Relaxed structures from a DFT study of these cases:
- tetrakis(dimethylamido)molybdenum adsorbed on amorphous HfO2 with 6.7 OH per nm²
- the reaction O-H* + Mo(NMe2)4 → O-Mo(NMe2)3* + HNMe2 (Mo(NMe2)4 = tetrakis(dimethylamido)molybdenum) on amorphous HfO2 with 6.7 OH per nm²
- the reaction Mo(NMe2)4 → MoC8H24N4(H)* (in which the surface's O-H bond parts, with what it took from the surface in brackets; Mo(NMe2)4 = tetrakis(dimethylamido)molybdenum) on amorphous HfO2 with 6.7 OH per nm²
- the reaction Mo(NMe2)4 → Mo(NMe2)3* + NMe2* (Mo(NMe2)4 = tetrakis(dimethylamido)molybdenum) on amorphous HfO2 with 6.7 OH per nm²

They can include metastable forms and reference structures, such as a clean host or a free molecule. Learned potentials proposed many of the starting structures, and made any amorphous part.

A slab (C8H38Hf28MoN4O63, net moment 2 μB), relaxed in r2SCAN+rVV10 with the first 49 atoms held:
142
Lattice="11.0452 0 0 -0.3012 10.8186 0 0 0 35" pbc="T T F"
H 3.936 6.808 6
O 4.146 7.474 6.655
H 0.503 1.544 7.021
H 2.618 3.776 7.006
O 1.034 0.885 7.479
O 1.971 3.436 7.627
H 6.892 8.544 7.691
O 1.544 9.102 7.87
O 9.528 8.735 8.066
Hf 3.057 7.979 8.209
H 4.377 10.627 8.22
O 2.018 6.307 8.3
O 4.565 9.685 8.312
O 6.901 8.256 8.61
Hf -0.088 9.996 8.558
O 10.165 4.413 8.75
Hf 2.333 1.742 8.914
O 4.261 1.958 8.916
Hf 1.026 4.792 8.981
H 6.879 6.044 8.958
O 9.872 0.572 9.287
O 6.962 5.309 9.578
O 7.57 2.533 9.751
Hf 8.725 8.243 9.782
O 1.72 0.124 9.932
Hf 5.617 9.168 10.042
O 1.548 3.061 10.13
Hf 8.717 4.309 10.109
O 3.958 7.954 10.117
Hf 5.618 2.347 10.356
O 9.403 6.454 10.39
O 10.53 9.066 10.431
O 5.564 0.263 10.567
Hf 8.797 1.012 10.78
O 7.66 9.826 10.836
O 0.983 5.385 10.872
O 5.046 4.194 10.951
O 6.887 7.56 10.973
O 9.74 2.813 11.216
Hf 6.206 5.764 11.69
O 1.466 8.172 11.661
Hf 0.732 10.249 11.7
Hf -0.152 6.857 11.828
Hf 0.517 3.438 11.92
O 7.726 4.499 11.956
O 4.279 2.08 12.061
O 6.846 1.814 12.203
Hf 3.387 7.977 12.179
O 5.192 9.052 12.168
O 9.972 0.178 12.257
O 0.999 1.49 12.345
O 4.179 6.123 12.339
Hf 5.169 0.298 12.631
O 10.277 5.04 12.571
O 2.792 10.186 12.554
Hf 4.026 3.979 12.778
O 9.404 8.123 12.788
Hf 7.376 8.657 12.778
O 2.075 3.954 13.156
O 6.801 6.845 13.51
O 6.702 10.449 13.495
Hf 7.479 3.152 13.595
O 5.78 4.275 13.583
O 0.45 9.925 13.726
O 0.398 6.871 13.883
Hf 10.781 1.078 13.982
O -0.075 3.162 14.194
O 8.851 1.741 14.261
O 3.018 8.128 14.253
O 4.456 0.106 14.533
Hf 10.21 5.155 14.547
Hf 10.145 8.633 14.73
Hf 2.245 10.097 14.75
O 8.277 4.707 14.804
H 5.717 4.97 14.855
O 7.93 8.76 14.901
Hf 7.893 0.159 15.143
O 1.551 1.242 15.081
O 6.55 1.905 15.074
O 3.873 2.853 15.094
Hf 1.856 3.344 15.133
O 3.188 5.259 15.067
Hf 1.886 6.813 15.336
O 9.612 10.544 15.391
Hf 7.46 6.667 15.512
O 9.5 6.867 15.538
O 0.72 5.041 15.801
O 5.799 5.391 15.781
O 0.974 8.642 15.852
Hf 4.883 1.398 16.015
H 5.323 7.604 16.667
O 3.076 10.759 16.707
O 6.194 10.786 16.707
Hf 4.168 4.784 16.864
O 6.241 7.802 16.897
H 6.069 9.857 16.979
O 2.36 3.597 17.224
O 2.824 6.529 17.202
H 8.76 3.842 17.282
H 7.015 4.007 17.252
H 2.703 0.151 17.361
H 8.407 8.87 17.43
O 4.955 2.859 17.559
H 1.646 4.154 17.558
H 10.163 5.554 17.557
N 8.058 5.795 17.703
C 7.908 4.332 17.773
H 2.769 7.044 18.007
H 4.143 8.794 18.136
C 9.424 6.063 18.186
H 9.66 7.123 18.169
H 5.526 2.956 18.325
O 5.068 5.62 18.369
C 8.45 9.258 18.447
H 8.1 10.3 18.425
H 7.88 3.987 18.817
H 9.506 9.282 18.756
Mo 6.586 6.825 18.904
H 9.552 5.69 19.208
C 4.186 8.995 19.205
N 7.657 8.449 19.348
H 4.865 9.836 19.357
H 3.184 9.291 19.544
H 4.169 6.998 19.66
N 4.695 7.828 19.934
H 4.978 4.842 20.555
N 6.865 5.754 20.584
C 7.655 9.05 20.666
H 7.122 10.014 20.682
H 6.301 3.771 21.048
H 8.785 6.479 21.014
H 8.684 9.256 20.997
C 5.914 4.804 21.111
H 8.604 4.727 21.245
C 8.094 5.702 21.34
C 4.558 8.015 21.383
H 7.197 8.382 21.393
H 3.505 8.088 21.679
H 5.056 8.938 21.675
H 5.028 7.183 21.903
H 5.707 4.983 22.18
H 7.901 5.848 22.415

A slab (C6H31Hf28MoN3O63, net moment 2 μB), relaxed in r2SCAN+rVV10 with the first 49 atoms held:
132
Lattice="11.0452 0 0 -0.3012 10.8186 0 0 0 35" pbc="T T F"
H 3.936 6.808 6
O 4.146 7.474 6.655
H 0.503 1.544 7.021
H 2.618 3.776 7.006
O 1.034 0.885 7.479
O 1.971 3.436 7.627
H 6.892 8.544 7.691
O 1.544 9.102 7.87
O 9.528 8.735 8.066
Hf 3.057 7.979 8.209
H 4.377 10.627 8.22
O 2.018 6.307 8.3
O 4.565 9.685 8.312
O 6.901 8.256 8.61
Hf -0.088 9.996 8.558
O 10.165 4.413 8.75
Hf 2.333 1.742 8.914
O 4.261 1.958 8.916
Hf 1.026 4.792 8.981
H 6.879 6.044 8.958
O 9.872 0.572 9.287
O 6.962 5.309 9.578
O 7.57 2.533 9.751
Hf 8.725 8.243 9.782
O 1.72 0.124 9.932
Hf 5.617 9.168 10.042
O 1.548 3.061 10.13
Hf 8.717 4.309 10.109
O 3.958 7.954 10.117
Hf 5.618 2.347 10.356
O 9.403 6.454 10.39
O 10.53 9.066 10.431
O 5.564 0.263 10.567
Hf 8.797 1.012 10.78
O 7.66 9.826 10.836
O 0.983 5.385 10.872
O 5.046 4.194 10.951
O 6.887 7.56 10.973
O 9.74 2.813 11.216
Hf 6.206 5.764 11.69
O 1.466 8.172 11.661
Hf 0.732 10.249 11.7
Hf -0.152 6.857 11.828
Hf 0.517 3.438 11.92
O 7.726 4.499 11.956
O 4.279 2.08 12.061
O 6.846 1.814 12.203
Hf 3.387 7.977 12.179
O 5.192 9.052 12.168
O 9.968 0.174 12.258
O 0.993 1.485 12.342
O 4.179 6.12 12.336
Hf 5.167 0.3 12.631
O 10.281 5.038 12.569
O 2.795 10.181 12.552
Hf 4.025 3.991 12.769
O 9.401 8.118 12.79
Hf 7.373 8.657 12.779
O 2.08 3.917 13.156
O 6.789 6.845 13.514
O 6.698 10.447 13.495
Hf 7.478 3.145 13.599
O 5.773 4.259 13.594
O 0.451 9.922 13.725
O 0.403 6.868 13.883
Hf 10.783 1.074 13.981
O -0.077 3.16 14.201
O 8.853 1.737 14.258
O 3.019 8.125 14.252
O 4.442 0.143 14.528
Hf 10.213 5.155 14.545
Hf 10.147 8.629 14.731
O 8.279 4.707 14.787
Hf 2.25 10.098 14.751
H 5.751 4.923 14.879
O 7.925 8.757 14.904
O 3.181 5.238 15.033
Hf 7.899 0.152 15.141
O 1.559 1.237 15.075
O 6.556 1.896 15.085
Hf 1.85 3.337 15.142
O 3.879 2.868 15.192
Hf 1.892 6.817 15.35
O 9.615 10.539 15.391
Hf 7.457 6.663 15.51
O 9.498 6.863 15.535
O 0.718 5.047 15.808
O 5.827 5.345 15.808
O 0.97 8.637 15.849
Hf 4.901 1.377 16.051
O 3.111 10.706 16.703
O 6.216 10.766 16.706
Hf 4.149 4.735 16.815
H 5.375 7.628 16.798
O 6.319 7.721 16.98
H 6.092 9.85 17.01
O 2.339 3.595 17.23
H 9.053 3.918 17.159
O 2.871 6.508 17.178
H 7.299 3.85 17.282
H 2.489 10.807 17.429
O 4.99 2.846 17.576
H 1.643 4.156 17.593
C 8.19 4.283 17.733
N 8.136 5.753 17.683
H 10.253 5.877 17.661
H 2.992 6.962 18.013
C 9.406 6.256 18.243
H 9.443 7.345 18.21
H 7.929 9.107 18.195
H 5.431 2.915 18.427
O 4.957 5.582 18.406
H 8.301 3.92 18.764
Mo 6.589 6.44 18.913
C 7.613 9.3 19.22
H 6.87 10.109 19.204
H 9.533 5.931 19.282
N 7.103 8.093 19.843
H 8.482 9.666 19.783
H 5.023 4.095 20.205
H 6.541 3.151 20.351
N 6.72 5.265 20.55
C 5.981 4.037 20.721
H 8.592 4.453 21.15
C 6.68 8.38 21.207
H 5.898 9.153 21.226
H 8.431 6.214 21.309
C 7.89 5.27 21.399
H 6.294 7.481 21.683
H 5.785 3.842 21.785
H 7.524 8.76 21.797
H 7.615 5.136 22.455

A slab (C8H38Hf28MoN4O63, net moment 2 μB), relaxed in r2SCAN+rVV10 with the first 49 atoms held:
142
Lattice="11.0452 0 0 -0.3012 10.8186 0 0 0 35" pbc="T T F"
H 3.936 6.808 6
O 4.146 7.474 6.655
H 0.503 1.544 7.021
H 2.618 3.776 7.006
O 1.034 0.885 7.479
O 1.971 3.436 7.627
H 6.892 8.544 7.691
O 1.544 9.102 7.87
O 9.528 8.735 8.066
Hf 3.057 7.979 8.209
H 4.377 10.627 8.22
O 2.018 6.307 8.3
O 4.565 9.685 8.312
O 6.901 8.256 8.61
Hf -0.088 9.996 8.558
O 10.165 4.413 8.75
Hf 2.333 1.742 8.914
O 4.261 1.958 8.916
Hf 1.026 4.792 8.981
H 6.879 6.044 8.958
O 9.872 0.572 9.287
O 6.962 5.309 9.578
O 7.57 2.533 9.751
Hf 8.725 8.243 9.782
O 1.72 0.124 9.932
Hf 5.617 9.168 10.042
O 1.548 3.061 10.13
Hf 8.717 4.309 10.109
O 3.958 7.954 10.117
Hf 5.618 2.347 10.356
O 9.403 6.454 10.39
O 10.53 9.066 10.431
O 5.564 0.263 10.567
Hf 8.797 1.012 10.78
O 7.66 9.826 10.836
O 0.983 5.385 10.872
O 5.046 4.194 10.951
O 6.887 7.56 10.973
O 9.74 2.813 11.216
Hf 6.206 5.764 11.69
O 1.466 8.172 11.661
Hf 0.732 10.249 11.7
Hf -0.152 6.857 11.828
Hf 0.517 3.438 11.92
O 7.726 4.499 11.956
O 4.279 2.08 12.061
O 6.846 1.814 12.203
Hf 3.387 7.977 12.179
O 5.192 9.052 12.168
O 9.988 0.17 12.204
O 1.012 1.48 12.309
O 4.204 6.12 12.346
O 2.812 10.151 12.536
O 10.261 5.047 12.561
Hf 5.247 0.305 12.656
Hf 7.367 8.688 12.704
Hf 4.037 3.993 12.774
O 9.35 8.171 12.889
O 2.097 3.884 13.136
O 6.842 6.926 13.527
O 6.75 10.336 13.645
Hf 7.457 3.133 13.659
O 5.752 4.255 13.677
O 0.469 9.874 13.7
Hf 10.769 1.07 13.919
O 0.397 6.853 13.876
O 8.851 1.74 14.248
O -0.083 3.152 14.151
O 3 8.091 14.236
O 4.379 0.223 14.475
Hf 10.16 5.142 14.545
Hf 2.251 10.082 14.692
Hf 10.188 8.587 14.811
O 8.244 4.631 14.868
O 1.534 1.208 15.035
O 3.161 5.143 15.039
Hf 1.807 3.295 15.123
H 5.784 4.779 15.145
O 6.556 1.89 15.173
O 9.693 10.531 15.25
Hf 1.911 6.755 15.334
Hf 7.979 0.22 15.352
O 3.836 2.823 15.373
O 9.402 6.805 15.465
Hf 7.313 6.687 15.567
O 8.069 8.825 15.686
O 0.685 5.045 15.793
O 0.949 8.559 15.863
Hf 4.908 1.261 16.104
O 5.843 5.192 16.071
H 4.853 7.526 16.14
O 5.727 7.929 16.073
H 5.701 9.492 16.282
O 5.971 10.443 16.521
O 3.053 10.618 16.661
Hf 4.038 4.532 16.869
H 10.672 0.911 17
O 3.103 6.553 17.067
H 9.761 2.404 17.223
O 2.17 3.473 17.212
H 2.426 10.686 17.385
N 8.608 0.649 17.484
C 9.886 1.371 17.588
H 8.881 5.049 17.642
H -0.097 10 17.591
O 4.9 2.681 17.685
H 1.512 4.023 17.65
H 7.531 2.435 17.819
H 9.896 6.492 17.761
N 7.795 6.87 17.797
Mo 8.017 9.128 17.812
H 3.06 6.794 17.998
C 8.975 6.037 18.115
C 7.682 1.451 18.287
H 5.089 8.74 18.311
H 6.727 0.942 18.396
H 5.493 2.756 18.434
H 5.758 6.796 18.361
H 10.221 1.444 18.633
H 6.636 5.294 18.596
H 0.676 8.783 18.588
C -0.119 9.54 18.573
C 6.716 6.385 18.658
O 4.011 5.025 18.833
N 9.649 8.907 18.829
H 9.05 5.859 19.192
H 8.08 1.633 19.294
C 5.363 9.204 19.256
N 6.782 9.472 19.32
H 4.794 10.146 19.336
H 0.109 10.296 19.339
H 4.027 4.333 19.496
H 6.886 6.642 19.714
H 10.463 7.423 20.091
C 9.689 8.199 20.096
H 5.039 8.55 20.079
H 8.727 7.745 20.321
C 7.122 10.161 20.544
H 8.161 10.488 20.536
H 6.787 0.225 20.705
H 9.939 8.904 20.9
H 6.974 9.499 21.41

A slab (C8H38Hf28MoN4O63), relaxed in r2SCAN+rVV10 with the first 49 atoms held:
142
Lattice="11.0452 0 0 -0.3012 10.8186 0 0 0 35" pbc="T T F"
H 3.936 6.808 6
O 4.146 7.474 6.655
H 0.503 1.544 7.021
H 2.618 3.776 7.006
O 1.034 0.885 7.479
O 1.971 3.436 7.627
H 6.892 8.544 7.691
O 1.544 9.102 7.87
O 9.528 8.735 8.066
Hf 3.057 7.979 8.209
H 4.377 10.627 8.22
O 2.018 6.307 8.3
O 4.565 9.685 8.312
O 6.901 8.256 8.61
Hf -0.088 9.996 8.558
O 10.165 4.413 8.75
Hf 2.333 1.742 8.914
O 4.261 1.958 8.916
Hf 1.026 4.792 8.981
H 6.879 6.044 8.958
O 9.872 0.572 9.287
O 6.962 5.309 9.578
O 7.57 2.533 9.751
Hf 8.725 8.243 9.782
O 1.72 0.124 9.932
Hf 5.617 9.168 10.042
O 1.548 3.061 10.13
Hf 8.717 4.309 10.109
O 3.958 7.954 10.117
Hf 5.618 2.347 10.356
O 9.403 6.454 10.39
O 10.53 9.066 10.431
O 5.564 0.263 10.567
Hf 8.797 1.012 10.78
O 7.66 9.826 10.836
O 0.983 5.385 10.872
O 5.046 4.194 10.951
O 6.887 7.56 10.973
O 9.74 2.813 11.216
Hf 6.206 5.764 11.69
O 1.466 8.172 11.661
Hf 0.732 10.249 11.7
Hf -0.152 6.857 11.828
Hf 0.517 3.438 11.92
O 7.726 4.499 11.956
O 4.279 2.08 12.061
O 6.846 1.814 12.203
Hf 3.387 7.977 12.179
O 5.192 9.052 12.168
O 9.979 0.164 12.22
O 1 1.467 12.326
O 4.183 6.123 12.314
O 10.259 5.034 12.552
O 2.779 10.146 12.56
Hf 5.259 0.318 12.657
Hf 7.376 8.645 12.722
Hf 4.032 4.006 12.768
O 9.368 8.144 12.928
O 2.098 3.875 13.122
O 6.842 6.912 13.536
Hf 7.453 3.201 13.604
O 5.763 4.342 13.612
O 6.763 10.327 13.624
O 0.43 9.879 13.723
Hf 10.766 1.049 13.933
O 0.445 6.817 13.861
O -0.04 3.128 14.149
O 8.882 1.843 14.165
O 3.105 8.067 14.267
O 4.419 0.148 14.484
Hf 10.225 5.107 14.536
Hf 2.254 10.068 14.699
O 8.279 4.662 14.868
Hf 10.212 8.569 14.852
O 1.543 1.163 15.045
O 6.485 1.975 15.022
O 3.204 5.114 14.99
Hf 1.855 3.257 15.118
H 5.707 4.889 15.052
Hf 7.884 0.415 15.242
Hf 1.956 6.71 15.328
O 3.859 2.789 15.368
H 4.85 7.797 15.448
O 9.601 10.527 15.361
O 9.537 6.753 15.522
Hf 7.471 6.565 15.67
O 8.099 8.69 15.706
O 0.746 5.004 15.777
O 1.014 8.547 15.818
O 5.801 5.227 16.002
O 5.65 7.936 15.985
Hf 4.967 1.187 16.12
H 5.779 8.914 16.077
O 6.145 10.621 16.557
H 10.697 1.45 16.697
O 3.101 10.598 16.663
Hf 4.074 4.492 16.847
H 9.737 2.895 17.045
O 3.026 6.451 17.089
O 2.196 3.432 17.204
H 0.312 10.731 17.234
N 8.713 1.092 17.35
C 9.953 1.868 17.367
Mo 8.329 9.766 17.367
H 2.5 10.67 17.408
H 9.844 5.546 17.545
H 1.548 3.996 17.64
O 4.955 2.647 17.656
N 7.869 6.28 17.699
H 7.575 2.739 17.99
H 3.019 6.676 18.023
N 10.052 9.343 18.139
H 1.097 9.38 18.065
C 0.258 10.082 18.103
H 8.669 4.398 18.218
C 8.96 5.455 18.179
H 5.374 9.139 18.193
C 7.828 1.726 18.326
H 5.933 6.8 18.344
H 6.918 1.147 18.447
H 10.398 1.925 18.371
H 5.521 2.729 18.425
H -0.164 7.485 18.634
C 6.831 6.296 18.7
O 4.059 4.975 18.814
H 6.535 5.281 19.001
N 7.281 9.578 18.992
H 0.348 10.691 19.014
C 10.196 8.227 19.061
C 5.835 9.47 19.116
H 9.254 5.721 19.206
H 9.235 7.752 19.229
H 8.317 1.815 19.308
H 5.391 10.437 19.4
H 4.106 4.296 19.488
H 7.165 6.813 19.618
H 5.594 8.756 19.913
H 10.62 8.559 20.019
C 7.85 9.771 20.323
H 8.904 10.031 20.275
H 7.323 10.587 20.832
H 7.729 8.871 20.94

A slab (C8H38Hf28MoN4O63), relaxed in r2SCAN+rVV10 with the first 49 atoms held:
142
Lattice="11.0452 0 0 -0.3012 10.8186 0 0 0 35" pbc="T T F"
H 3.936 6.808 6
O 4.147 7.473 6.655
H 0.503 1.544 7.021
H 2.618 3.776 7.005
O 1.034 0.885 7.479
O 1.971 3.436 7.627
H 6.892 8.544 7.691
O 1.544 9.102 7.869
O 9.528 8.735 8.066
Hf 3.057 7.979 8.209
H 4.377 10.627 8.22
O 2.018 6.307 8.3
O 4.565 9.685 8.311
O 6.901 8.257 8.61
Hf -0.088 9.996 8.559
O 10.165 4.413 8.75
Hf 2.333 1.742 8.914
O 4.261 1.958 8.916
Hf 1.026 4.792 8.981
H 6.879 6.044 8.958
O 9.872 0.572 9.287
O 6.962 5.309 9.578
O 7.571 2.533 9.751
Hf 8.725 8.243 9.782
O 1.72 0.124 9.932
Hf 5.617 9.168 10.042
O 1.548 3.061 10.13
Hf 8.717 4.309 10.109
O 3.958 7.954 10.117
Hf 5.618 2.347 10.356
O 9.403 6.454 10.389
O 10.53 9.066 10.431
O 5.564 0.263 10.567
Hf 8.797 1.012 10.78
O 7.66 9.826 10.836
O 0.983 5.385 10.872
O 5.046 4.194 10.951
O 6.887 7.56 10.973
O 9.74 2.813 11.216
Hf 6.206 5.764 11.69
O 1.466 8.172 11.661
Hf 0.733 10.249 11.7
Hf -0.152 6.857 11.828
Hf 0.517 3.438 11.92
O 7.726 4.499 11.956
O 4.279 2.079 12.061
O 6.846 1.814 12.203
Hf 3.387 7.977 12.179
O 5.192 9.052 12.168
O 9.957 0.162 12.263
O 0.978 1.472 12.338
O 4.187 6.122 12.323
O 2.797 10.173 12.546
Hf 5.161 0.303 12.621
O 10.291 5.035 12.584
Hf 4.021 4.01 12.782
O 9.403 8.111 12.792
Hf 7.379 8.663 12.775
O 2.082 3.821 13.125
O 6.795 6.848 13.509
O 6.695 10.451 13.5
Hf 7.507 3.155 13.591
O 5.794 4.253 13.579
O 0.458 9.92 13.727
O 0.402 6.878 13.9
Hf 10.783 1.064 13.979
O 8.858 1.73 14.24
O -0.081 3.163 14.22
O 3.057 8.13 14.261
O 4.429 0.171 14.515
Hf 10.251 5.185 14.564
Hf 10.179 8.601 14.733
Hf 2.258 10.075 14.74
O 8.303 4.722 14.792
H 5.787 4.927 14.804
O 3.192 5.187 14.844
O 7.933 8.752 14.902
Hf 7.914 0.148 15.133
O 1.561 1.237 15.074
Hf 1.845 3.307 15.111
O 6.597 1.935 15.154
O 3.904 2.887 15.191
Hf 2.008 6.804 15.435
O 9.626 10.529 15.391
Hf 7.453 6.676 15.497
O 9.495 6.865 15.582
O 5.836 5.353 15.746
O 0.771 5.055 15.823
O 1 8.625 15.849
Hf 4.926 1.362 16.043
H 5.252 7.55 16.632
O 6.18 10.679 16.637
Hf 4.127 4.735 16.658
O 3.097 10.702 16.685
H 6.059 9.721 16.807
O 6.166 7.771 16.869
O 3.16 6.468 17.06
O 2.35 3.59 17.221
H 7.053 3.942 17.25
H 8.801 3.887 17.307
H 2.454 10.771 17.395
H 1.66 4.192 17.53
H 8.288 8.983 17.479
H 10.106 5.66 17.613
O 4.821 2.667 17.702
N 7.991 5.789 17.741
C 7.915 4.318 17.79
C 9.34 6.123 18.244
H 9.521 7.195 18.236
H 4.046 2.57 18.267
O 5.217 5.228 18.4
H 4.009 7.293 18.401
H 4.803 9.577 18.385
C 8.293 9.383 18.492
H 7.912 10.412 18.467
H 5.603 4.386 18.67
H 7.895 3.954 18.829
H 9.337 9.427 18.836
Mo 6.61 6.877 18.917
N 4.509 7.667 19.233
C 4.327 9.126 19.249
H 3.26 9.371 19.228
H 9.479 5.743 19.262
N 7.511 8.536 19.378
H 4.764 9.539 20.158
H 3.794 5.997 20.272
C 3.819 7.076 20.39
H 2.791 7.45 20.45
N 6.986 6.016 20.628
H 6.96 10.174 20.597
H 5.338 4.699 20.679
C 7.425 9.183 20.684
H 8.81 7.011 21.005
H 8.423 9.339 21.116
C 6.22 4.948 21.261
H 4.345 7.335 21.31
H 6.831 4.043 21.382
C 8.185 6.235 21.437
H 6.837 8.58 21.375
H 8.778 5.314 21.518
H 5.897 5.249 22.268
H 7.91 6.527 22.461

A slab (C8H38Hf28MoN4O63), relaxed in r2SCAN+rVV10 with the first 49 atoms held:
142
Lattice="11.0452 0 0 -0.3012 10.8186 0 0 0 35" pbc="T T F"
H 3.936 6.808 6
O 4.146 7.474 6.655
H 0.503 1.544 7.021
H 2.618 3.776 7.005
O 1.034 0.885 7.479
O 1.971 3.436 7.627
H 6.892 8.544 7.691
O 1.544 9.102 7.87
O 9.528 8.735 8.066
Hf 3.057 7.979 8.209
H 4.377 10.627 8.22
O 2.018 6.307 8.3
O 4.565 9.685 8.312
O 6.901 8.256 8.61
Hf -0.088 9.996 8.558
O 10.165 4.413 8.75
Hf 2.333 1.742 8.914
O 4.261 1.958 8.916
Hf 1.026 4.792 8.981
H 6.879 6.044 8.958
O 9.872 0.572 9.287
O 6.962 5.309 9.578
O 7.57 2.533 9.751
Hf 8.725 8.243 9.782
O 1.72 0.124 9.932
Hf 5.617 9.168 10.042
O 1.548 3.061 10.13
Hf 8.717 4.309 10.109
O 3.958 7.954 10.117
Hf 5.618 2.347 10.356
O 9.403 6.454 10.39
O 10.53 9.066 10.431
O 5.564 0.263 10.567
Hf 8.797 1.012 10.78
O 7.66 9.826 10.836
O 0.983 5.385 10.872
O 5.046 4.194 10.951
O 6.887 7.56 10.973
O 9.74 2.813 11.216
Hf 6.206 5.764 11.69
O 1.466 8.172 11.661
Hf 0.732 10.249 11.7
Hf -0.152 6.857 11.828
Hf 0.517 3.438 11.92
O 7.726 4.499 11.956
O 4.279 2.08 12.061
O 6.846 1.814 12.203
Hf 3.387 7.977 12.179
O 5.192 9.052 12.168
O 9.961 0.167 12.261
O 4.191 6.125 12.343
O 0.991 1.482 12.35
Hf 5.157 0.301 12.63
O 10.293 5.042 12.604
O 2.789 10.189 12.558
Hf 7.391 8.701 12.737
Hf 4.05 3.974 12.836
O 9.412 8.1 12.793
O 2.079 3.941 13.117
O 6.758 6.892 13.467
O 6.712 10.47 13.469
Hf 7.508 3.152 13.582
O 5.823 4.299 13.639
O 0.453 9.911 13.728
O 0.386 6.877 13.931
Hf 10.782 1.062 13.989
O -0.06 3.162 14.204
O 3.026 8.117 14.25
O 8.866 1.743 14.275
O 4.495 0.026 14.544
Hf 10.269 5.173 14.592
Hf 10.174 8.598 14.749
Hf 2.256 10.068 14.748
O 8.314 4.723 14.819
O 7.945 8.767 14.833
O 3.868 2.752 14.871
H 5.838 4.892 14.967
O 3.249 5.189 14.955
Hf 7.903 0.144 15.13
O 1.535 1.228 15.092
O 6.564 1.898 15.056
Hf 1.875 3.307 15.071
Hf 7.46 6.716 15.362
Hf 1.987 6.814 15.437
O 9.621 10.524 15.395
O 9.49 6.852 15.653
O 0.804 5.017 15.835
O 5.909 5.369 15.886
O 1.007 8.641 15.858
Hf 4.866 1.417 15.956
O 3.335 0.042 16.708
O 6.213 10.769 16.686
Hf 4.13 4.92 16.784
H 6.092 9.837 16.939
O 6.742 7.7 16.982
O 2.569 3.475 17.141
O 3.058 6.562 17.123
H 2.6 0.361 17.242
H 6.174 3.19 17.264
O 5.237 2.989 17.385
H 1.852 3.907 17.623
H 6.324 7.182 17.68
H 8.377 5.975 18.367
H 3.812 9.61 18.42
H 3.778 7.308 18.501
O 4.842 5.292 18.767
H 5.198 4.412 18.935
H 5.444 9.075 18.854
H 7.273 4.758 19.045
H 8.221 8.253 19.078
C 4.408 9.119 19.194
C 7.901 5.613 19.29
H 1.869 8.259 19.35
N 3.921 7.749 19.433
N 7.125 6.666 19.914
H 8.704 5.276 19.96
C 2.566 7.733 20.009
H 2.234 6.696 20.096
C 7.929 7.875 20.065
H 4.369 9.702 20.114
H 5.911 3.474 20.492
H 4.175 3.121 20.63
Mo 5.319 6.524 20.583
H 8.842 7.661 20.637
H 7.366 8.648 20.585
H 2.562 8.199 20.994
C 5.044 3.549 21.15
N 4.819 4.918 21.564
H 5.25 2.918 22.025
H 4.111 9.056 22.047
N 5.613 7.594 22.199
H 2.917 4.566 22.434
C 3.901 4.982 22.692
C 4.933 8.77 22.7
H 7.184 6.328 22.787
H 5.616 9.63 22.783
H 3.759 6.014 23.014
C 6.631 7.189 23.161
H 7.344 8.004 23.355
H 4.287 4.404 23.542
H 4.522 8.597 23.707
H 6.182 6.918 24.128
